Relaxed structures: I41/amd TiO2(112) on I41/a SrWO4(001)

1 cell of TiO2(112) on 1 of SrWO4(001), with [11-1] along [100]; the film is strained by +1.0% and −1.0% in the plane and +0.0% along its normal. The learned potential PET-MAD placed the film on the substrate, for up to three pairs of terminations. DFT then relaxed up to 6 Å on each side of the interface, with the rest of the substrate held and the rest of the film rigid, and the same atoms of each slab alone.

The interface (60 O, 7 Sr, 16 Ti and 7 W atoms), relaxed in r2SCAN+rVV10:
90
Lattice="5.4062 0 0 0 5.4062 0 0 0 51.84" pbc="T T F"
O 4.549 1.18 6.568
O 0.85 4.234 6.567
Sr 2.697 2.704 7.519
W 5.401 0.002 7.568
O 1.288 0.875 8.486
O 4.111 4.533 8.485
O 4.134 1.89 9.473
O 1.267 3.517 9.475
Sr 2.701 0 10.448
W 5.404 2.703 10.436
O 0.777 1.449 11.434
O 4.627 3.958 11.435
O 3.48 1.431 12.434
O 1.926 3.975 12.434
Sr 0 0 13.423
W 2.703 2.703 13.423
O 1.431 1.926 14.411
O 3.975 3.48 14.411
O 3.975 0.777 15.395
O 1.431 4.629 15.395
W 2.703 0 16.384
Sr 0 2.703 16.384
O 1.926 1.272 17.372
O 3.48 4.134 17.372
O 4.629 1.272 18.356
O 0.777 4.134 18.356
W 0 0 19.344
Sr 2.703 2.703 19.344
O 1.272 0.777 20.333
O 4.134 4.629 20.333
O 4.127 1.919 21.306
O 1.281 3.49 21.299
W 5.405 2.713 22.27
Sr 2.697 5.401 22.338
O 4.663 4.007 23.244
O 0.79 1.461 23.262
O 3.482 1.498 24.292
O 1.98 3.946 24.447
Sr 5.381 0.059 25.153
W 2.736 2.657 25.43
O 1.56 1.713 26.414
O 4.061 3.342 26.398
O 3.827 0.417 27.145
O 1.058 4.526 27.128
Ti 2.199 0.358 28.021
Ti 4.868 4.516 28.133
O 0.333 0.328 29.149
O 3.03 4.496 29.084
O 2.306 1.825 29.307
O 5.008 3.003 29.311
Ti 0.638 1.746 30.373
Ti 3.332 3.087 30.357
O 4.312 1.746 31.333
O 1.612 3.102 31.329
O 0.972 0.421 31.75
O 3.666 4.439 31.722
Ti 4.646 0.397 32.692
Ti 1.944 4.441 32.694
O 2.936 0.375 33.679
O 0.225 4.45 33.666
O 4.955 1.762 34.04
O 2.257 3.09 34.051
Ti 3.243 1.738 35.026
Ti 0.539 3.1 35.025
O 1.525 1.747 35.999
O 4.235 3.078 36.012
O 3.556 0.387 36.384
O 0.848 4.465 36.373
Ti 1.839 0.397 37.358
Ti 4.543 4.441 37.359
O 0.129 0.375 38.345
O 2.824 4.45 38.333
O 2.147 1.762 38.706
O 4.856 3.09 38.717
Ti 0.436 1.738 39.693
Ti 3.138 3.1 39.691
O 4.136 1.723 40.654
O 1.436 3.115 40.659
O 0.802 0.4 41.033
O 3.504 4.445 41.029
Ti 4.476 0.32 42.004
Ti 1.773 4.519 42.003
O 2.823 0.379 43.042
O 0.118 4.462 43.041
O 4.901 1.697 43.269
O 2.197 3.146 43.27
Ti 3.036 1.95 44.274
Ti 0.333 2.891 44.274
O 1.528 1.836 45.267
O 4.23 3.007 45.266

The strained slab of I41/amd TiO2(112) alone (32 O and 16 Ti atoms), relaxed in r2SCAN+rVV10:
48
Lattice="5.4062 0 0 0 5.4062 0 0 0 32" pbc="T T F"
O 3.594 0.289 6.925
O 0.889 4.547 6.922
Ti 2.083 0.197 7.907
Ti 4.786 4.635 7.907
O 0.202 0.41 8.939
O 2.904 4.415 8.934
O 2.273 1.769 9.132
O 4.978 3.06 9.132
Ti 0.634 1.796 10.185
Ti 3.338 3.034 10.184
O 4.299 1.735 11.157
O 1.598 3.092 11.16
O 0.968 0.411 11.539
O 3.668 4.423 11.532
Ti 4.659 0.392 12.502
Ti 1.957 4.436 12.503
O 2.949 0.37 13.489
O 0.238 4.445 13.476
O 4.968 1.757 13.849
O 2.27 3.085 13.86
Ti 3.256 1.733 14.836
Ti 0.552 3.096 14.835
O 1.538 1.742 15.809
O 4.248 3.073 15.822
O 3.569 0.382 16.193
O 0.861 4.46 16.182
Ti 1.852 0.392 17.168
Ti 4.556 4.436 17.169
O 2.837 4.445 18.142
O 0.142 0.37 18.155
O 2.16 1.757 18.515
O 4.869 3.085 18.526
Ti 0.449 1.733 19.502
Ti 3.151 3.096 19.501
O 4.149 1.718 20.463
O 1.449 3.11 20.468
O 0.815 0.396 20.843
O 3.517 4.44 20.838
Ti 4.489 0.315 21.813
Ti 1.786 4.514 21.812
O 2.836 0.374 22.852
O 0.131 4.457 22.851
O 4.914 1.692 23.078
O 2.21 3.141 23.08
Ti 3.049 1.945 24.084
Ti 0.346 2.886 24.083
O 1.542 1.831 25.077
O 4.243 3.002 25.075
